Relaxed structures from a DFT study of interstitial H in amorphous InGaZnO4 (cooled at 3 K/ps)

They can include metastable forms and reference structures, such as a clean host or a free molecule. Learned potentials proposed many of the starting structures, and made any amorphous part.

A periodic cell (24 Ga, 1 H, 24 In, 96 O and 24 Zn atoms, charge -1), relaxed in r2SCAN:
169
Lattice="12.7568 0 0 0 12.7568 0 0 0 12.7568" pbc="T T T"
Zn 2.543 10.647 0.035
O 9.53 4.524 0.055
O 12.213 8.159 0.075
O 5.071 4.009 0.273
O 4.805 10.324 0.316
O 10.079 0.973 0.41
O 2.47 8.59 0.429
O 9.815 10.475 0.43
Ga 8.556 9.025 0.532
O 5.181 7.373 0.583
O 1.675 5.385 0.652
O 5.074 0.722 0.796
O 9.409 7.449 0.919
Zn 12.688 4.521 0.953
Ga 4.189 8.77 1.114
In 11.806 10.037 1.143
Zn 5.803 2.53 1.333
Zn 5.268 5.633 1.291
In 6.198 11.636 1.276
O 11.686 2.985 1.397
In 1.03 7.361 1.441
Zn 12.041 0.953 1.489
O 2.578 2.393 1.479
Ga 8.512 4.481 1.556
O 2.441 11.732 1.696
Zn 8.94 1.288 1.928
O 7.694 2.816 1.905
O 7.128 5.613 1.873
O 11.962 6.142 1.911
Zn 2.588 4.283 2.045
O 7.623 9.767 1.961
O 11.411 11.945 2.274
O 7.865 12.49 2.379
In 3.604 0.736 2.455
O 0.504 9.223 2.571
In 9.35 11.027 2.671
O 4.146 5.265 2.914
In 10.217 6.936 2.919
O 10.584 9.239 2.852
O 9.584 4.828 3.044
O 3.774 9.006 2.956
O 4.99 2.356 3.13
O 5.06 11.997 3.086
O 1.983 6.822 3.282
In 1.98 10.53 3.299
In 11.134 3.307 3.397
O 12.568 1.372 3.498
O 1.277 3.886 3.504
Ga 7.085 6.131 3.641
O 9.611 1.928 3.725
Ga 3.836 7.151 3.683
O 5.742 7.394 3.745
Zn 7.181 8.841 3.68
Zn 7.792 2.874 3.938
O 8.429 7.359 3.937
Ga 4.813 3.899 4.029
Ga 12.023 9.298 4.053
Zn 4.806 10.322 4.129
Zn 6.71 12.449 4.05
Ga 11.749 12.488 4.143
O 2.612 0.939 4.399
Ga 1.27 2.249 4.372
O 6.611 4.452 4.441
In 0.6 5.693 4.395
O 11.932 7.334 4.465
O 0.139 10.996 4.514
O 6.692 10.491 4.613
O 9.93 11.78 4.556
O 7.318 1.255 4.97
O 11.753 4.451 4.986
O 3.104 10.658 5.083
O 3.607 3.935 5.429
O 3.663 7.117 5.535
In 9.34 0.891 5.661
O 11.146 9.428 5.736
O 11.414 0.716 5.803
O 0.994 2.507 6.227
O 8.845 3.39 6.223
Zn 10.348 4.772 6.2
Ga 11.227 7.651 6.167
In 2.998 12.511 6.181
Ga 3.181 5.522 6.3
O 9.761 6.599 6.331
Zn 9.66 10.672 6.29
Zn 7.098 4.456 6.417
Zn 6.263 1.172 6.543
O 1.342 5.63 6.491
O 5.174 12.308 6.505
O 1.106 8.827 6.553
O 6.997 6.348 6.665
O 5.184 9.081 6.742
O 8.332 9.28 6.712
In 3.129 9.193 6.781
In 6.639 10.537 6.78
O 8.238 12.124 6.796
Zn 5.319 7.206 6.865
In 12.741 10.526 6.861
O 1.039 12.338 6.904
Ga 0.008 1.098 6.959
Zn 3.749 2.786 7.007
O 5.774 3.063 7.008
Ga 8.33 7.507 7.054
Zn 0.726 3.968 7.567
O 4.439 5.589 7.652
O 10.95 11.254 7.706
O 3.387 1.108 7.941
O 11.829 7.507 7.861
Ga 9.333 3.163 8.038
O 9.79 1.383 8.139
O 10.794 4.243 8.128
O 3.177 10.999 8.084
In 1.027 7.098 8.187
O 2.95 7.809 8.373
O 2.659 3.66 8.451
O 6.557 1.121 8.608
O 12.676 1.77 8.675
In 4.825 12.374 8.684
Ga 6.364 2.947 8.776
O 7.888 4.004 8.819
In 8.255 12.505 8.846
O 8.583 7.539 8.935
O 6.554 11.075 8.927
Ga 3.884 4.861 9.221
O 0.365 5.089 9.152
Zn 10.592 7.416 9.249
O 0.268 10.307 9.181
Ga 11.089 10.777 9.454
Ga 1.976 11.073 9.458
Ga 11.033 1.379 9.585
In 2.058 1.901 9.592
Zn 8.263 5.734 9.843
O 5.173 3.703 9.926
Ga 11.473 4.569 9.944
O 9.23 10.968 9.974
Zn 8.688 9.129 10.065
O 1.499 12.678 10.187
O 10.931 9.06 10.299
O 10.174 5.931 10.404
O 1.159 7.356 10.417
In 3.242 8.025 10.44
O 8.833 0.859 10.539
O 5.17 8.638 10.509
O 11.364 12.486 10.518
O 10.895 2.898 10.597
O 3.424 5.846 10.667
O 4.527 12.012 10.707
O 2.355 9.961 10.902
O 6.772 5.87 11.009
In 0.224 9.069 11.073
In 5.936 10.473 11.057
Zn 7.168 1.409 11.244
O 1.341 3.204 11.181
In 1.437 5.301 11.191
O 3.305 1.62 11.351
Ga 5.989 4.314 11.509
Ga 0.225 12.477 11.484
Ga 4.931 0.868 11.647
O 7.531 3.283 11.659
Zn 6.201 7.515 11.703
O 7.654 8.901 11.693
O 12.176 5.086 11.801
H 8.347 3.803 11.884
In 9.342 12.123 11.915
O 7.24 11.739 12.197
O 0.215 10.842 12.333
Ga 1.992 2.132 12.545
Zn 10.523 2.815 12.498
In 10.739 6.402 12.505
O 0.516 0.968 12.745

A periodic cell (24 Ga, 1 H, 24 In, 96 O and 24 Zn atoms, charge -1), relaxed in HSE06:
169
Lattice="12.7568 0 0 0 12.7568 0 0 0 12.7568" pbc="T T T"
O 9.534 4.518 0.059
O 12.223 8.169 0.068
Zn 2.518 10.633 0.06
O 5.093 4.021 0.261
O 4.809 10.325 0.333
O 10.061 0.966 0.409
O 9.822 10.477 0.42
O 2.462 8.6 0.462
Ga 8.563 9.029 0.532
O 5.17 7.377 0.582
O 1.66 5.392 0.653
O 5.067 0.723 0.799
O 9.424 7.454 0.905
Zn 12.667 4.532 0.951
Ga 4.187 8.773 1.12
In 11.807 10.031 1.135
Zn 5.794 2.538 1.334
Zn 5.27 5.639 1.291
In 6.189 11.65 1.272
O 11.679 2.986 1.412
In 1.025 7.363 1.447
Zn 12.048 0.956 1.495
O 2.58 2.387 1.472
Ga 8.514 4.472 1.555
O 2.443 11.729 1.727
Zn 8.931 1.283 1.935
O 7.694 2.815 1.914
O 7.133 5.604 1.865
O 11.944 6.162 1.885
Zn 2.575 4.283 2.044
O 7.653 9.762 1.973
O 11.408 11.938 2.271
O 7.871 12.471 2.374
In 3.608 0.739 2.462
O 0.501 9.226 2.571
In 9.362 11.024 2.655
O 10.588 9.238 2.838
O 4.143 5.268 2.91
In 10.213 6.934 2.902
O 9.59 4.829 3.029
O 3.774 8.999 2.963
O 4.98 2.37 3.128
O 5.069 12.006 3.08
O 1.973 6.812 3.284
In 1.969 10.525 3.309
In 11.116 3.308 3.398
O 12.565 1.362 3.505
O 1.278 3.886 3.513
Ga 7.084 6.129 3.624
O 9.613 1.926 3.733
Ga 3.833 7.151 3.684
O 5.744 7.386 3.733
Zn 7.183 8.834 3.679
Zn 7.788 2.867 3.949
O 8.434 7.344 3.92
Ga 4.812 3.911 4.027
Ga 12.015 9.293 4.043
Zn 6.726 12.425 4.048
Zn 4.791 10.339 4.123
Ga 11.747 12.478 4.139
O 2.619 0.949 4.403
Ga 1.265 2.245 4.367
O 6.61 4.459 4.438
In 0.602 5.687 4.402
O 11.934 7.33 4.457
O 0.132 10.988 4.504
O 9.926 11.766 4.543
O 6.672 10.477 4.625
O 7.33 1.238 4.975
O 11.742 4.463 4.964
O 3.094 10.667 5.084
O 3.621 3.946 5.434
O 3.671 7.113 5.532
In 9.341 0.855 5.643
O 11.157 9.42 5.73
O 11.404 0.697 5.803
O 0.972 2.508 6.213
O 8.84 3.409 6.227
Zn 10.35 4.777 6.204
Ga 11.231 7.648 6.156
In 2.997 12.518 6.178
Ga 3.183 5.528 6.296
O 9.762 6.609 6.331
Zn 9.661 10.655 6.295
Zn 7.097 4.469 6.416
Zn 6.273 1.163 6.55
O 1.348 5.631 6.49
O 5.167 12.307 6.51
O 1.117 8.85 6.573
O 6.991 6.357 6.701
O 8.316 9.277 6.701
O 5.171 9.089 6.777
In 3.129 9.216 6.799
In 6.633 10.531 6.786
O 8.245 12.123 6.808
Ga 0.008 1.094 6.944
Zn 5.309 7.21 6.883
In 12.745 10.53 6.856
O 1.037 12.336 6.875
Zn 3.759 2.792 7.013
O 5.779 3.059 7.008
Ga 8.334 7.51 7.061
Zn 0.742 3.966 7.573
O 4.415 5.591 7.663
O 10.962 11.226 7.7
O 11.843 7.476 7.841
O 3.388 1.102 7.934
Ga 9.331 3.159 8.031
O 10.791 4.233 8.13
O 3.168 11.008 8.097
O 9.792 1.386 8.155
In 1.03 7.094 8.188
O 2.938 7.814 8.367
O 2.661 3.643 8.461
O 6.555 1.123 8.607
O 12.691 1.759 8.662
In 4.824 12.372 8.678
Ga 6.365 2.948 8.771
O 7.89 3.994 8.818
O 8.607 7.549 8.933
O 6.551 11.081 8.922
In 8.246 12.503 8.853
Ga 3.876 4.853 9.227
O 0.365 5.089 9.157
Zn 10.609 7.416 9.24
O 0.268 10.321 9.197
Ga 11.095 10.786 9.454
Ga 1.975 11.073 9.475
Ga 11.055 1.385 9.572
In 2.065 1.893 9.597
Zn 8.267 5.742 9.837
O 5.182 3.714 9.921
Ga 11.472 4.566 9.942
O 9.24 10.976 9.972
Zn 8.71 9.13 10.087
O 1.498 12.679 10.193
O 10.94 9.064 10.286
O 10.185 5.933 10.403
O 1.156 7.365 10.411
In 3.236 8.027 10.418
O 8.813 0.839 10.545
O 5.151 8.653 10.532
O 11.371 12.496 10.505
O 10.918 2.89 10.597
O 3.396 5.853 10.65
O 4.543 12.022 10.694
O 2.352 9.95 10.908
O 6.767 5.883 10.993
In 0.224 9.071 11.071
In 5.921 10.479 11.064
O 1.366 3.21 11.181
In 1.427 5.304 11.195
Zn 7.175 1.441 11.252
O 3.298 1.604 11.348
Ga 6.006 4.322 11.499
Ga 0.218 12.477 11.482
Ga 4.931 0.874 11.648
O 7.553 3.312 11.655
Zn 6.198 7.523 11.706
O 7.661 8.896 11.698
O 12.175 5.091 11.798
H 8.362 3.828 11.895
In 9.321 12.12 11.916
O 7.235 11.704 12.209
O 0.214 10.844 12.333
Ga 1.993 2.124 12.542
Zn 10.521 2.803 12.496
In 10.741 6.398 12.503
O 0.513 0.968 12.739

A periodic cell (24 Ga, 24 In, 96 O and 24 Zn atoms), relaxed in r2SCAN:
168
Lattice="12.7568 0 0 0 12.7568 0 0 0 12.7568" pbc="T T T"
O 9.508 4.527 0.025
Zn 2.505 10.651 0.035
O 12.233 8.112 0.092
O 9.55 1.226 0.165
O 4.854 10.361 0.279
O 5.034 4.006 0.36
O 2.51 8.611 0.394
O 9.845 10.469 0.41
Ga 8.592 8.987 0.532
O 1.72 5.377 0.626
O 5.21 7.385 0.553
O 5.236 0.796 0.751
O 9.489 7.433 0.936
Zn 12.74 4.532 1.017
Ga 4.239 8.8 1.067
In 11.833 10.045 1.138
In 6.267 11.651 1.239
Zn 5.314 5.667 1.294
O 2.595 2.365 1.44
Zn 5.852 2.583 1.433
O 11.751 2.92 1.389
In 1.09 7.37 1.417
Ga 8.525 4.524 1.536
Zn 12.476 0.995 1.618
O 2.454 11.773 1.686
O 7.714 2.875 1.949
O 7.158 5.662 1.887
O 7.658 9.771 1.933
Zn 8.948 1.325 2.001
Zn 2.647 4.272 2.013
O 12.122 6.084 2.124
O 11.426 12.069 2.199
O 7.894 12.5 2.379
In 3.641 0.748 2.453
O 0.529 9.238 2.55
In 9.365 11.035 2.658
O 10.617 9.279 2.828
O 4.169 5.277 2.906
In 10.261 6.926 2.935
O 3.818 9.044 2.91
O 9.626 4.824 3.022
O 5.103 12.027 3.036
O 4.975 2.348 3.16
O 2.023 6.862 3.25
In 2.009 10.535 3.279
In 11.168 3.301 3.392
O 12.647 1.391 3.535
O 1.32 3.893 3.484
Ga 3.861 7.188 3.647
Ga 7.102 6.149 3.661
Zn 7.205 8.851 3.658
O 9.655 1.928 3.758
O 5.764 7.417 3.753
O 8.461 7.371 3.929
Ga 4.816 3.915 4.027
Ga 12.043 9.32 4.048
Zn 7.905 2.957 4.055
Zn 4.834 10.353 4.108
Zn 6.732 12.484 4.051
Ga 11.753 12.497 4.118
In 0.547 5.735 4.257
O 2.648 0.97 4.401
Ga 1.332 2.298 4.423
O 6.601 4.472 4.447
O 11.915 7.385 4.484
O 0.153 11.016 4.472
O 9.95 11.766 4.534
O 6.724 10.506 4.582
O 7.37 1.272 5.002
O 11.764 4.459 4.974
O 3.123 10.686 5.054
O 3.608 3.925 5.424
O 3.637 7.15 5.489
In 9.369 0.822 5.705
O 11.15 9.471 5.729
O 11.445 0.679 5.775
O 8.76 3.549 6.204
Zn 10.336 4.814 6.154
Ga 3.122 5.544 6.208
Ga 11.213 7.698 6.183
In 3.01 12.54 6.16
O 0.962 2.511 6.254
Zn 9.653 10.637 6.311
Zn 6.976 4.481 6.449
O 1.295 5.682 6.434
O 9.764 6.632 6.363
Zn 6.262 1.198 6.547
O 1.099 8.864 6.536
O 5.18 12.326 6.466
O 6.966 6.358 6.685
O 5.163 9.096 6.654
In 6.638 10.509 6.748
Zn 5.29 7.223 6.781
In 3.121 9.212 6.75
O 8.335 9.249 6.799
In 12.736 10.56 6.846
O 8.23 12.052 6.78
O 1.062 12.344 6.914
Ga 12.744 1.086 6.977
Zn 3.805 2.827 7.043
O 5.813 3.051 7.116
Ga 8.314 7.473 7.124
Zn 0.712 4.033 7.494
O 4.375 5.626 7.562
O 10.952 11.263 7.724
O 3.392 1.125 7.932
O 11.826 7.578 7.877
O 9.748 1.393 7.955
Ga 9.299 3.176 7.971
O 10.781 4.233 8.077
O 3.199 11.007 8.086
In 1.024 7.136 8.159
O 2.599 3.686 8.393
O 2.94 7.852 8.372
O 6.522 1.04 8.62
In 4.823 12.361 8.648
O 12.592 1.654 8.715
In 8.181 12.444 8.821
Ga 6.382 2.841 8.938
O 6.517 10.998 8.9
O 8.544 7.432 9.008
O 7.957 3.818 9.067
Ga 3.8 4.935 9.126
O 0.345 5.095 9.139
Zn 10.575 7.393 9.239
O 0.276 10.299 9.2
Ga 1.97 11.069 9.434
In 2.042 1.911 9.532
Ga 11.088 10.731 9.456
Ga 10.891 1.3 9.569
O 5.085 3.806 9.79
Ga 11.466 4.511 9.868
O 9.195 10.906 9.933
Zn 8.286 5.599 9.988
Zn 8.652 9.072 10.046
O 1.595 12.682 10.224
O 9.056 0.82 10.344
O 10.935 9.031 10.321
O 10.218 5.891 10.384
O 1.161 7.353 10.411
In 3.258 8.033 10.441
O 5.222 8.573 10.529
O 10.881 2.872 10.565
O 3.405 5.85 10.641
O 11.378 12.39 10.576
O 4.801 12.206 10.714
O 2.431 9.991 10.879
In 5.959 10.442 11.05
O 1.349 3.185 11.135
In 0.23 9.049 11.077
In 1.412 5.294 11.177
O 6.84 5.593 11.239
O 3.454 1.775 11.278
O 6.438 2.302 11.311
Ga 5.758 4.131 11.482
Ga 0.262 12.452 11.463
Ga 5.032 0.981 11.688
Zn 8.197 1.877 11.71
Zn 6.248 7.371 11.663
O 7.676 8.82 11.708
In 9.352 12.03 11.828
O 12.17 5.015 11.866
O 7.269 11.769 12.127
O 0.294 10.818 12.349
In 10.723 6.375 12.439
Ga 2.084 2.148 12.473
Zn 10.683 2.964 12.491
O 0.612 0.958 12.703
